Relaxed point defects in LiP3H2 (P21/c)

Each is one defect in a periodic cell, named by the atoms that it adds and removes. Nearby atoms may have rearranged, and its site needn't be the most stable one. Unless it was free, the lattice is the bulk crystal's, which may come from another functional.

Li in place of one P atom (H24Li13P35, charge +1, atomic moments summing to 0.5 μB), loosely relaxed in r2SCAN:
72
Lattice="0 10.1943 0 7.8935 0 7.2733 9.0622 0 -7.3243" pbc="T T T"
H 9.19 0.415 -5.491
P 7.889 0.99 -5.461
P 8.454 6.1 -5.528
Li 9.883 3.964 -5.417
H 7.138 5.572 -5.425
H 9.189 8.174 -3.995
P 8.231 2.46 -3.868
P 6.123 3.121 -3.849
P 11.819 3.183 -3.803
H 5.469 1.876 -3.533
P 8.467 7.043 -3.508
H 11.132 2.011 -3.366
P 12.056 7.744 -3.403
P 6.448 7.886 -3.34
Li 9.162 0.553 -2.189
Li 4.801 6.435 -1.969
P 5.877 4.132 -1.901
H 13.019 4.729 -1.897
Li 10.384 6.317 -1.912
P 12.545 9.19 -1.85
Li 6.714 1.741 -1.775
P 11.73 4.141 -1.791
P 7.013 9.256 -1.755
Li 13.912 1.167 -1.666
H 11.275 9.829 -1.745
H 5.789 9.991 -1.66
Li 2.712 1.289 -1.639
H 7.271 4.199 -1.608
P 12.218 2.63 -0.298
P 1 2.716 -0.294
H 13.03 7.038 -0.262
P 10.192 1.797 -0.181
P 15.889 1.986 -0.17
H 7.473 7.125 -0.19
H 1.773 7.153 -0.197
P 4.914 2.179 -0.141
H 9.398 2.926 0.168
H 4.057 3.253 0.186
P 15.976 7.633 0.247
P 12.396 8.24 0.161
P 1.102 8.334 0.227
P 6.804 8.305 0.24
H 15.208 3.15 0.285
P 4.716 7.641 0.266
P 10.298 7.615 0.262
P 5.064 6.062 1.731
Li 3.139 9.098 1.74
Li 14.347 9.064 1.685
H 11.44 0.356 1.802
Li 6.255 3.723 1.834
Li 12.04 3.942 1.846
H 3.734 5.569 1.798
P 10.668 6.088 1.774
Li 8.724 9.02 1.822
H 5.892 0.504 1.924
P 10.137 0.918 1.87
P 4.617 1.126 1.85
H 9.358 5.548 1.875
P 10.501 2.477 3.333
H 5.738 8.152 3.333
H 11.339 8.218 3.3
P 8.396 3.101 3.435
P 4.822 2.487 3.511
P 5.051 6.985 3.767
P 10.676 7.054 3.782
H 7.791 1.929 3.968
P 8.628 7.789 3.996
H 9.661 4.734 5.264
P 8.373 4.155 5.416
Li 6.995 6.317 5.391
P 9.124 9.286 5.493
H 7.861 9.931 5.573

Li in place of one P atom (H24Li13P35, charge -1, atomic moments summing to 0.4 μB), loosely relaxed in r2SCAN:
72
Lattice="0 10.1943 0 7.8935 0 7.2733 9.0622 0 -7.3243" pbc="T T T"
H 9.017 10.157 -6.35
P 8.084 0.809 -5.679
Li 10.886 3.486 -5.34
P 8.888 5.894 -5.321
H 7.749 5.05 -5.225
H 10.561 0.644 -4.597
P 9.53 1.579 -4.245
H 9.154 8.159 -3.869
P 6.383 2.945 -3.837
H 5.282 2.084 -3.546
P 8.535 6.965 -3.406
P 6.428 7.605 -3.379
P 12.076 7.919 -3.34
Li 11.321 2.475 -2.679
Li 7.944 1.405 -2.238
Li 13.955 1.567 -1.982
H 7.478 4.632 -1.951
P 6.806 9.23 -1.966
P 6.197 4.016 -1.922
Li 4.824 6.201 -1.867
H 5.484 9.747 -1.901
Li 2.511 1.178 -1.785
H 13.358 4.666 -1.758
Li 10.518 6.497 -1.833
P 12.535 9.438 -1.843
H 11.237 10.015 -1.772
P 12.021 4.556 -1.291
H 1.863 7.021 -0.364
P 4.516 1.863 -0.264
P 6.585 2.602 -0.282
P 0.998 2.739 -0.347
H 7.423 7.168 -0.309
H 13.08 7.286 -0.304
P 10.128 2.144 -0.199
P 15.875 2.129 -0.176
P 12.24 2.765 -0.198
H 3.84 3.094 -0.017
P 6.759 8.36 0.097
P 4.686 7.666 0.245
P 1.141 8.115 0.187
P 12.463 8.475 0.179
H 9.506 3.333 0.263
P 10.386 7.751 0.346
P 16.09 7.253 0.372
H 15.296 3.234 0.503
H 11.313 0.53 1.663
Li 14.518 8.878 1.731
Li 3.021 9.103 1.718
Li 8.648 9.099 1.733
P 4.248 1.113 1.826
P 10.005 1.073 1.764
H 9.605 5.563 1.838
P 5.041 6.169 1.785
P 10.873 6.204 1.818
H 5.58 0.598 1.864
Li 6.191 3.817 1.934
H 3.704 5.713 1.891
Li 12.297 3.98 2.182
P 4.215 2.769 3.188
P 10.389 2.526 3.316
H 5.733 8.315 3.312
P 8.327 3.257 3.44
H 11.396 8.252 3.512
P 5.061 7.16 3.801
H 7.641 2.111 3.932
P 10.697 7.063 3.859
P 8.619 7.767 3.924
H 9.679 4.806 5.258
P 8.392 4.23 5.436
Li 6.964 6.293 5.365
P 8.988 9.202 5.52
H 7.677 9.728 5.658

Li in place of one H atom (H23Li13P36, charge -2), loosely relaxed in r2SCAN:
72
Lattice="0 10.1943 0 7.8935 0 7.2733 9.0622 0 -7.3243" pbc="T T T"
H 9.076 0.174 -5.556
P 7.825 0.851 -5.518
Li 10.039 3.947 -5.355
P 8.572 6.037 -5.444
H 7.277 5.46 -5.349
Li 11.005 1.479 -4.083
P 8.377 2.363 -4.043
P 12.085 3.705 -3.851
H 9.164 8.198 -3.867
P 6.343 3.158 -3.842
P 11.862 7.624 -3.639
H 5.662 2.007 -3.364
P 8.519 7.006 -3.433
P 6.442 7.714 -3.304
P 11.692 9.672 -2.966
Li 13.481 1.094 -2.06
H 7.623 4.706 -1.952
Li 4.854 6.289 -1.86
P 6.89 9.287 -1.878
Li 8.48 1.067 -1.825
P 6.328 4.133 -1.832
P 11.847 4.226 -1.767
Li 10.564 6.481 -1.786
H 5.623 9.926 -1.849
Li 2.612 1.14 -1.714
H 11.437 9.517 -1.555
H 13.058 4.93 -1.515
H 12.826 7.681 -0.706
P 15.874 1.746 -0.279
P 6.719 2.62 -0.329
P 12.303 2.606 -0.34
P 10.248 1.885 -0.153
P 4.615 2.005 -0.227
P 0.971 2.563 -0.242
H 1.817 7.128 -0.2
H 7.495 7.285 -0.217
H 15.157 2.907 0.116
H 3.991 3.252 0.058
P 1.084 8.279 0.199
P 6.768 8.44 0.17
H 9.579 3.056 0.303
P 15.991 7.504 0.288
P 4.736 7.633 0.285
P 10.308 7.589 0.449
P 12.283 8.44 0.369
H 11.424 0.287 1.74
Li 14.254 8.83 1.727
Li 3.03 9.036 1.706
H 5.444 0.343 1.778
P 4.34 1.24 1.838
P 10.725 5.958 1.841
P 5.311 6.167 1.799
Li 8.719 8.984 1.821
P 10.159 0.927 1.855
Li 12.204 3.88 1.855
Li 6.7 3.979 1.853
H 4.095 5.427 1.857
H 9.456 5.322 2.036
P 4.979 2.702 3.304
P 10.635 2.418 3.376
H 11.384 8.048 3.37
P 8.56 3.129 3.496
H 5.576 8.277 3.52
P 4.942 7.043 3.819
H 7.889 1.95 3.924
P 10.702 6.894 3.857
P 8.633 7.637 3.974
Li 6.912 6.236 5.383
P 9.066 9.172 5.445
P 8.412 4.071 5.516
H 9.682 4.704 5.465
H 7.793 9.798 5.512

Li in place of one H atom (H23Li13P36, charge +1, atomic moments summing to 0.5 μB), loosely relaxed in r2SCAN:
72
Lattice="0 10.1943 0 7.8935 0 7.2733 9.0622 0 -7.3243" pbc="T T T"
H 9.256 0.28 -5.622
P 7.979 0.888 -5.486
P 8.531 6.04 -5.536
Li 10.001 3.905 -5.397
H 7.251 5.429 -5.446
P 8.475 2.37 -3.959
H 9.073 8.198 -3.979
P 6.394 3.081 -3.793
P 12.072 3.549 -3.838
P 8.425 7.012 -3.533
P 11.996 7.707 -3.47
P 6.338 7.681 -3.433
H 5.736 1.915 -3.31
Li 10.905 1.635 -2.647
Li 4.754 6.237 -1.951
P 6.731 9.23 -1.956
P 12.376 9.255 -1.993
H 7.543 4.725 -1.886
Li 10.379 6.329 -1.937
H 11.028 9.731 -1.887
H 5.425 9.781 -1.862
Li 2.6 1.148 -1.78
P 6.261 4.116 -1.823
P 11.957 4.312 -1.772
Li 8.079 1.16 -1.728
Li 13.936 1.165 -1.712
H 13.256 4.869 -1.613
P 12.249 2.639 -0.382
H 7.41 7.162 -0.352
H 13.041 7.191 -0.398
P 1.027 2.612 -0.273
H 1.745 7.069 -0.34
P 15.912 1.916 -0.18
P 4.549 2.004 -0.166
P 10.166 1.977 -0.195
P 6.642 2.655 -0.248
P 1.077 8.242 0.109
P 6.72 8.33 0.078
P 12.373 8.361 0.061
H 3.905 3.207 0.237
H 9.503 3.163 0.213
P 15.967 7.526 0.21
P 4.668 7.577 0.22
P 10.315 7.616 0.236
H 15.249 3.073 0.316
H 11.414 0.4 1.655
P 5.149 6.099 1.735
P 10.813 6.088 1.714
Li 3.033 8.987 1.655
Li 8.674 9.018 1.704
Li 14.371 8.983 1.671
H 5.685 0.451 1.777
P 10.125 0.977 1.809
P 4.398 1.051 1.83
H 3.892 5.442 1.816
H 9.545 5.451 1.77
Li 12.272 3.909 1.878
Li 6.686 4.025 1.867
P 10.614 2.474 3.305
P 4.854 2.531 3.388
H 5.681 8.202 3.379
H 11.339 8.179 3.359
P 8.539 3.177 3.487
P 5.015 7.006 3.767
P 10.674 6.984 3.75
H 7.89 1.99 3.927
P 8.598 7.685 3.866
H 9.75 4.732 5.408
Li 6.993 6.245 5.352
P 9.033 9.197 5.372
P 8.468 4.128 5.501
H 7.746 9.792 5.466

Li in place of one H atom (H23Li13P36, charge -1, atomic moments summing to 0.5 μB), relaxed in r2SCAN:
72
Lattice="0 10.1943 0 7.8935 0 7.2733 9.0622 0 -7.3243" pbc="T T T"
H 9.198 0.289 -5.58
P 7.911 0.885 -5.49
P 8.581 6.022 -5.489
Li 10.053 3.876 -5.371
H 7.293 5.432 -5.387
P 8.386 2.401 -3.998
P 12.06 3.644 -3.88
H 9.135 8.197 -3.946
P 6.317 3.121 -3.825
P 11.964 7.728 -3.572
P 8.502 7.01 -3.488
H 5.647 1.958 -3.355
P 6.41 7.679 -3.379
Li 10.938 1.637 -2.882
P 12.095 9.635 -2.62
Li 13.836 1.168 -1.929
H 7.537 4.688 -1.911
Li 4.807 6.269 -1.896
Li 10.511 6.433 -1.879
P 6.813 9.253 -1.938
H 5.517 9.833 -1.887
Li 2.589 1.145 -1.761
Li 8.194 1.161 -1.753
P 6.243 4.108 -1.823
P 11.907 4.277 -1.829
H 13.169 4.889 -1.58
H 11.527 9.344 -1.296
H 12.91 7.478 -0.622
P 12.264 2.624 -0.399
P 0.964 2.588 -0.29
P 6.64 2.618 -0.292
H 1.794 7.116 -0.253
H 7.438 7.222 -0.296
P 15.858 1.835 -0.231
P 4.562 1.922 -0.167
P 10.183 1.975 -0.231
P 6.734 8.389 0.109
H 15.169 2.994 0.221
H 3.901 3.135 0.174
H 9.528 3.156 0.21
P 4.691 7.626 0.241
P 1.078 8.274 0.158
P 15.986 7.496 0.253
P 12.334 8.356 0.334
P 10.303 7.585 0.377
H 11.365 0.356 1.625
P 5.236 6.135 1.733
Li 14.359 8.923 1.709
Li 3.036 9.092 1.681
H 5.686 0.428 1.821
P 10.088 0.962 1.763
Li 12.219 3.865 1.829
Li 6.638 3.984 1.849
H 3.999 5.435 1.827
P 10.752 5.99 1.781
Li 8.673 8.992 1.757
P 4.441 1.113 1.914
H 9.469 5.374 1.903
P 10.589 2.428 3.296
P 4.972 2.688 3.316
P 8.521 3.156 3.445
H 11.379 8.07 3.364
H 5.657 8.245 3.395
P 10.687 6.909 3.81
P 5.003 7.036 3.752
H 7.849 1.977 3.869
P 8.624 7.649 3.919
Li 6.93 6.24 5.348
H 9.676 4.713 5.404
P 9.043 9.18 5.403
P 8.403 4.089 5.468
H 7.754 9.773 5.469

P in place of one Li atom (H24Li11P37, charge +2), loosely relaxed in r2SCAN:
72
Lattice="0 10.1943 0 7.8935 0 7.2733 9.0622 0 -7.3243" pbc="T T T"
Li 10.369 4.199 -5.521
H 9.268 0.146 -5.378
P 7.942 0.648 -5.4
P 8.573 6.054 -5.427
H 7.324 5.388 -5.305
P 6.118 2.936 -3.854
H 9.139 8.236 -3.937
P 12 3.28 -3.786
P 8.115 2.029 -3.666
H 5.32 1.829 -3.458
P 12.008 7.728 -3.469
P 6.369 7.757 -3.518
P 8.472 7.082 -3.444
H 11.302 2.138 -3.307
H 7.458 4.458 -2.096
H 5.057 9.775 -2.059
Li 4.677 6.327 -1.963
P 6.387 9.287 -2.036
P 12.432 9.252 -1.959
P 6.169 3.899 -1.888
H 13.322 4.842 -1.925
Li 10.489 6.312 -1.891
H 11.151 9.863 -1.897
P 7.916 0.753 -1.816
P 12.031 4.267 -1.788
Li 2.491 1.121 -1.747
Li 13.949 1.209 -1.724
P 6.804 2.265 -0.507
H 12.932 7.079 -0.419
H 7.417 7.457 -0.439
P 12.457 2.759 -0.286
H 1.757 7.094 -0.338
P 4.696 1.562 -0.174
P 10.339 2.193 -0.166
P 1.095 2.62 -0.133
P 12.319 8.278 0.043
P 6.626 8.538 0.048
P 15.98 1.91 0.055
H 4.261 2.884 0.092
P 1.055 8.24 0.13
P 4.632 7.634 0.219
P 10.229 7.644 0.224
P 15.97 7.449 0.25
H 9.765 3.38 0.376
H 15.328 3.023 0.652
Li 14.269 8.901 1.516
H 11.521 0.504 1.673
P 5.207 6.144 1.717
P 10.658 6.123 1.717
Li 2.987 9.035 1.714
Li 8.781 9.165 1.725
P 10.236 1.102 1.78
Li 12.057 4.023 1.815
H 3.95 5.486 1.759
H 9.359 5.559 1.833
H 5.808 0.249 2.005
P 4.555 0.91 1.978
Li 6.662 3.978 2.064
H 11.273 8.256 3.282
P 4.991 2.516 3.361
P 10.642 2.507 3.41
H 5.695 8.247 3.371
P 8.549 3.119 3.578
P 10.623 7.07 3.733
P 5.033 7.047 3.752
P 8.537 7.73 3.861
H 7.925 1.907 3.989
Li 6.959 6.217 5.352
P 8.935 9.215 5.401
H 9.653 4.745 5.503
H 7.635 9.774 5.53
P 8.41 4.064 5.588

P in place of one Li atom (H24Li11P37, charge -2), loosely relaxed in r2SCAN:
72
Lattice="0 10.1943 0 7.8935 0 7.2733 9.0622 0 -7.3243" pbc="T T T"
H 9.046 0.513 -5.913
P 7.736 1.031 -5.763
P 8.528 6.035 -5.578
Li 10.118 3.96 -5.509
H 7.257 5.407 -5.536
P 8.324 2.588 -4.278
H 9.198 8.062 -3.976
P 6.223 3.098 -3.879
P 12.002 3.545 -3.907
P 8.453 6.93 -3.55
H 5.767 1.839 -3.415
P 11.993 7.657 -3.364
P 6.477 7.851 -3.287
H 10.382 1.707 -3.134
P 9.038 1.41 -2.695
Li 13.64 1.306 -1.955
P 6.179 4.085 -1.855
H 7.531 4.516 -1.911
Li 10.376 6.22 -1.913
Li 4.91 6.348 -1.884
P 12.416 9.222 -1.921
P 11.696 4.075 -1.842
H 11.101 9.759 -1.84
Li 2.512 1.271 -1.69
P 7.351 9.035 -1.66
H 12.916 4.758 -1.551
H 6.526 10.185 -1.6
P 15.652 2.037 -0.453
P 0.784 2.707 -0.412
P 12.124 2.54 -0.309
P 6.417 2.596 -0.314
H 13.054 7.117 -0.349
H 1.774 7.162 -0.207
P 10.231 1.456 -0.058
P 4.322 2.056 -0.081
H 14.979 3.196 0.021
H 7.375 6.949 0.017
P 12.399 8.292 0.113
P 15.972 7.578 0.225
P 1.076 8.333 0.198
H 9.295 2.471 0.269
P 10.345 7.537 0.313
P 4.654 7.593 0.318
P 6.768 8.207 0.29
H 3.67 3.212 0.454
H 5.73 0.537 1.659
Li 14.368 9.009 1.729
Li 12.169 3.82 1.833
Li 6.558 3.971 1.787
P 5.095 6.055 1.787
P 10.873 6.058 1.819
Li 8.77 9.008 1.777
Li 3.067 9.062 1.841
P 4.436 1.077 1.926
H 9.606 5.421 1.915
H 3.836 5.376 1.971
H 11.624 0.298 2.109
P 10.32 0.857 2.09
P 4.937 2.68 3.306
P 8.553 3.227 3.342
P 10.64 2.546 3.437
H 5.662 8.142 3.418
H 11.386 8.204 3.404
H 7.866 2.055 3.756
P 5.002 6.944 3.816
P 10.747 7.011 3.838
P 8.667 7.707 3.955
P 8.364 4.209 5.337
H 9.672 4.762 5.33
Li 6.962 6.312 5.351
P 9.072 9.245 5.437
H 7.775 9.819 5.492

P in place of one Li atom (H24Li11P37, charge +1, atomic moments summing to 0.5 μB), loosely relaxed in r2SCAN:
72
Lattice="0 10.1943 0 7.8935 0 7.2733 9.0622 0 -7.3243" pbc="T T T"
H 7.389 5.199 -5.634
P 8.604 5.934 -5.607
Li 10.323 4.042 -5.467
H 9.236 0.227 -5.059
P 7.92 0.754 -5.11
H 8.936 7.992 -3.88
P 6.123 3.116 -3.769
P 12.047 3.219 -3.766
P 8.325 6.749 -3.559
P 8.167 2.34 -3.514
P 6.203 7.354 -3.549
P 12.014 7.787 -3.454
H 5.4 1.987 -3.303
H 11.363 2.09 -3.236
P 6.605 9.037 -2.223
H 5.309 9.615 -2.151
H 7.264 4.829 -2.012
H 13.326 4.903 -1.976
Li 10.452 6.29 -1.974
P 5.992 4.214 -1.87
Li 4.487 6.311 -1.922
P 12.475 9.285 -1.932
Li 2.56 1.092 -1.777
P 12.065 4.272 -1.808
H 11.202 9.91 -1.841
Li 14.017 1.211 -1.68
P 7.927 1.301 -1.539
P 6.677 2.699 -0.419
H 1.775 7.143 -0.379
H 13.006 7.112 -0.406
H 7.377 7.166 -0.415
P 12.575 2.833 -0.259
P 4.672 1.719 -0.199
P 10.513 2.078 -0.202
P 1.094 2.513 -0.111
P 6.688 8.367 -0.083
H 4.04 2.944 0.148
P 1.056 8.28 0.086
P 12.365 8.296 0.056
P 15.983 1.817 0.201
H 9.789 3.24 0.186
P 15.982 7.467 0.206
P 4.649 7.61 0.222
P 10.276 7.641 0.165
H 15.358 3.008 0.661
Li 8.703 9.142 1.579
H 11.538 0.445 1.749
P 5.174 6.137 1.742
P 10.646 6.123 1.678
Li 14.317 8.811 1.67
Li 3.026 9.048 1.679
H 5.82 0.263 1.847
P 10.266 1.076 1.772
H 3.917 5.481 1.828
H 9.344 5.561 1.751
P 4.573 0.938 1.898
Li 12.105 4.069 1.858
Li 6.657 3.974 2.003
H 11.261 8.234 3.276
H 5.696 8.272 3.338
P 5.04 2.471 3.367
P 10.639 2.513 3.384
P 8.541 3.11 3.577
P 10.563 7.064 3.693
P 5.033 7.086 3.754
P 8.5 7.77 3.808
H 7.931 1.875 3.93
Li 6.973 6.237 5.316
P 8.932 9.243 5.352
H 7.643 9.823 5.492
P 8.376 3.973 5.63
H 9.603 4.684 5.562

P in place of one Li atom (H24Li11P37, charge -1, atomic moments summing to 0.5 μB), loosely relaxed in r2SCAN:
72
Lattice="0 10.1943 0 7.8935 0 7.2733 9.0622 0 -7.3243" pbc="T T T"
H 9.061 0.531 -5.894
P 7.746 1.051 -5.768
P 8.517 6.063 -5.59
Li 10.097 4.024 -5.545
H 7.249 5.43 -5.546
P 8.334 2.642 -4.337
P 6.246 3.131 -3.863
H 9.208 8.047 -3.949
P 11.875 3.316 -3.823
P 8.457 6.912 -3.54
H 5.801 1.869 -3.39
H 10.232 1.214 -3.324
P 12.018 7.688 -3.349
P 6.47 7.81 -3.263
P 8.966 1.421 -2.695
H 7.552 4.579 -1.888
Li 10.395 6.238 -1.891
Li 4.872 6.328 -1.888
Li 13.72 1.234 -1.847
P 6.213 4.113 -1.831
P 11.797 4.119 -1.79
P 12.459 9.197 -1.848
H 11.158 9.757 -1.751
Li 2.526 1.266 -1.722
H 13.093 4.71 -1.731
P 7.323 9.009 -1.635
H 6.444 10.114 -1.57
P 15.708 2.088 -0.444
P 0.85 2.719 -0.393
P 6.47 2.612 -0.297
P 12.23 2.592 -0.273
H 13.059 7.065 -0.274
H 1.742 7.162 -0.23
P 10.291 1.582 -0.124
P 4.357 2.099 -0.149
H 15.054 3.25 0.055
H 7.378 6.93 0.093
H 9.403 2.652 0.163
P 15.952 7.622 0.23
P 12.407 8.248 0.173
P 1.069 8.34 0.197
P 10.334 7.534 0.322
P 4.645 7.565 0.325
P 6.747 8.185 0.316
H 3.718 3.258 0.387
H 5.688 0.53 1.619
P 4.372 1.041 1.809
Li 6.516 3.947 1.821
P 5.025 6.021 1.797
P 10.821 6.052 1.837
Li 3.038 9.026 1.811
Li 8.765 9.034 1.769
Li 14.362 9.017 1.778
Li 12.168 3.868 1.874
H 3.734 5.438 1.908
H 9.542 5.442 1.933
H 11.579 0.348 2.008
P 10.277 0.913 2.003
P 4.803 2.543 3.337
P 10.605 2.547 3.409
P 8.519 3.231 3.379
H 5.688 8.117 3.353
H 11.4 8.19 3.389
H 7.841 2.07 3.844
P 5.012 6.954 3.817
P 10.736 7.02 3.847
P 8.662 7.74 3.947
H 9.712 4.778 5.324
P 8.4 4.235 5.368
Li 6.988 6.341 5.366
P 9.073 9.265 5.441
H 7.777 9.845 5.492

P in place of one H atom (H23Li12P37, charge +2), loosely relaxed in r2SCAN:
72
Lattice="0 10.1943 0 7.8935 0 7.2733 9.0622 0 -7.3243" pbc="T T T"
Li 10.251 4.208 -5.658
H 7.302 5.462 -5.57
P 8.555 6.127 -5.635
H 9.496 0.493 -5.524
P 8.176 1.007 -5.406
P 8.633 2.777 -4.107
H 9.052 8.192 -3.946
P 11.765 3.121 -3.722
P 6.519 3.049 -3.589
P 8.458 6.955 -3.563
P 6.336 7.51 -3.449
P 12.092 7.835 -3.318
H 6.179 1.765 -3.084
P 10.162 1.784 -2.738
H 13.387 4.818 -2.223
Li 10.455 6.405 -1.954
Li 2.665 1.168 -1.872
P 12.053 4.416 -1.937
Li 4.725 6.148 -1.872
P 6.587 9.032 -1.93
H 5.255 9.52 -1.859
Li 14.02 1.134 -1.663
H 7.668 4.714 -1.682
P 12.588 9.22 -1.716
P 6.383 4.113 -1.63
H 11.332 9.884 -1.645
Li 7.984 0.772 -1.341
P 10.406 2.393 -0.52
P 12.445 2.923 -0.385
P 1.132 2.667 -0.341
H 9.578 3.527 -0.324
H 7.285 6.955 -0.325
H 1.703 7.146 -0.338
P 4.598 1.96 -0.172
P 16.015 1.997 -0.113
P 6.712 2.586 -0.122
H 13.091 7.069 -0.104
P 6.61 8.13 0.112
P 1.084 8.345 0.116
P 15.955 7.686 0.205
H 3.986 3.167 0.265
P 4.541 7.449 0.291
P 10.321 7.521 0.295
P 12.389 8.25 0.264
H 15.387 3.17 0.399
H 11.186 0.467 1.201
P 9.902 1.064 1.314
Li 8.594 8.899 1.623
Li 2.968 8.959 1.745
H 5.582 0.292 1.784
P 4.304 0.911 1.776
P 10.722 6.015 1.812
Li 14.393 9.012 1.789
H 9.419 5.46 1.918
P 4.968 6.004 1.859
Li 6.346 3.885 2.009
Li 12.197 3.932 1.966
H 3.652 5.497 2.043
P 10.382 2.346 2.978
H 5.745 8.196 3.247
P 4.673 2.285 3.422
P 8.363 3.109 3.407
H 11.429 8.125 3.366
P 10.691 6.991 3.807
P 5.07 7.076 3.804
H 7.744 1.946 3.941
P 8.652 7.781 3.888
H 9.776 4.696 5.208
P 8.49 4.118 5.39
Li 7.054 6.352 5.355
P 9.087 9.294 5.379
H 7.805 9.901 5.444

P in place of one H atom (H23Li12P37, charge -2), loosely relaxed in r2SCAN:
72
Lattice="0 10.1943 0 7.8935 0 7.2733 9.0622 0 -7.3243" pbc="T T T"
H 9.255 0.134 -5.98
P 8.127 0.869 -5.512
Li 10.141 3.88 -5.496
P 8.613 6.022 -5.41
H 7.369 5.343 -5.329
P 11.171 1.328 -4.04
P 9.148 2.087 -4.009
P 12.121 3.243 -4.024
P 6.085 2.709 -3.856
H 9.096 8.214 -3.88
H 4.966 1.91 -3.466
P 8.434 7.038 -3.433
P 6.351 7.736 -3.364
P 11.988 7.805 -3.33
H 7.227 4.611 -2.275
Li 7.804 1.462 -2.08
P 5.952 4.004 -2.104
P 11.822 4.134 -1.952
Li 13.712 1.294 -1.859
H 13.084 4.79 -1.887
Li 4.771 6.267 -1.864
Li 10.439 6.266 -1.905
P 6.751 9.3 -1.898
P 12.399 9.27 -1.768
H 5.424 9.792 -1.775
Li 2.595 1.277 -1.674
H 11.095 9.786 -1.574
P 0.893 2.738 -0.401
P 12.19 2.684 -0.367
H 7.396 7.148 -0.383
P 10.149 1.881 -0.257
P 6.527 2.832 -0.328
H 13.1 7.036 -0.293
P 15.828 1.91 -0.191
H 1.842 7.094 -0.229
P 4.579 1.918 0.021
P 6.773 8.327 0.115
H 9.429 3.03 0.177
P 1.145 8.239 0.246
P 12.445 8.195 0.203
H 15.137 3.031 0.34
P 10.374 7.487 0.342
P 16.04 7.47 0.3
P 4.687 7.679 0.315
H 3.82 2.976 0.604
H 11.437 0.427 1.703
Li 8.75 9.017 1.719
Li 14.448 9.024 1.726
H 6.403 0.819 1.781
P 10.132 0.983 1.787
Li 6.592 4.106 1.816
P 5.157 6.218 1.849
Li 12.224 3.815 1.937
H 3.916 5.526 1.936
P 10.796 6.016 1.888
P 5.006 1.005 2.02
H 9.512 5.412 1.963
Li 3.088 9.438 1.995
P 10.481 2.497 3.317
P 8.396 3.138 3.343
P 5.175 2.687 3.399
H 11.369 8.177 3.4
H 5.644 8.349 3.454
H 7.733 1.958 3.775
P 10.67 7.03 3.869
P 5.006 7.145 3.87
P 8.618 7.798 3.974
H 9.541 4.764 5.19
P 8.262 4.154 5.315
Li 6.955 6.323 5.367
P 9.093 9.248 5.534
H 7.816 9.859 5.651

P in place of one H atom (H23Li12P37, charge +1, atomic moments summing to 0.5 μB), loosely relaxed in r2SCAN:
72
Lattice="0 10.1943 0 7.8935 0 7.2733 9.0622 0 -7.3243" pbc="T T T"
H 9.145 0.368 -5.916
P 7.881 1 -5.774
Li 10.175 4.245 -5.665
P 8.53 6.176 -5.58
H 7.283 5.506 -5.478
P 8.597 2.637 -4.461
H 9.128 8.255 -3.933
P 6.532 3.006 -3.705
P 11.644 3.251 -3.71
P 8.467 7.059 -3.536
P 10.173 1.651 -3.362
P 6.383 7.726 -3.396
P 12.018 7.687 -3.385
H 6.16 1.729 -3.209
Li 13.869 1.126 -1.864
Li 4.887 6.208 -1.892
Li 10.39 6.316 -1.894
P 6.782 9.227 -1.875
P 12.466 9.184 -1.873
H 13.144 4.684 -1.834
H 5.491 9.816 -1.802
H 11.185 9.79 -1.79
Li 2.609 1.186 -1.727
P 6.488 4.049 -1.724
P 11.823 4.176 -1.682
H 7.817 4.55 -1.749
Li 8.319 1.059 -1.592
P 15.876 2.041 -0.434
P 1.008 2.72 -0.369
P 12.329 2.567 -0.303
H 1.698 7.147 -0.268
H 7.376 7.117 -0.282
H 13.05 7.064 -0.255
P 4.581 1.961 -0.199
P 6.706 2.532 -0.18
P 10.319 1.793 -0.09
H 15.194 3.194 0.046
P 6.701 8.293 0.15
P 12.391 8.258 0.148
P 1.056 8.353 0.129
H 9.567 2.973 0.166
H 3.987 3.197 0.178
P 15.93 7.673 0.201
P 4.625 7.58 0.251
P 10.325 7.553 0.315
P 5.043 6.057 1.746
Li 8.673 8.993 1.748
Li 14.296 9.042 1.704
H 5.596 0.433 1.842
P 4.295 1.002 1.803
P 10.827 6.034 1.796
Li 2.938 9.035 1.775
H 11.417 0.32 1.949
Li 6.433 3.914 1.934
H 9.555 5.409 1.887
H 3.742 5.496 1.85
P 10.14 0.942 1.978
Li 12.293 3.834 1.955
H 5.674 8.172 3.323
P 4.617 2.478 3.358
P 10.58 2.521 3.384
P 8.523 3.301 3.444
H 11.416 8.142 3.413
P 5.025 6.988 3.772
P 10.734 6.962 3.819
H 7.82 2.156 3.91
P 8.666 7.697 3.91
P 8.479 4.268 5.443
H 9.77 4.854 5.369
Li 6.98 6.342 5.363
P 9.08 9.252 5.37
H 7.795 9.855 5.402
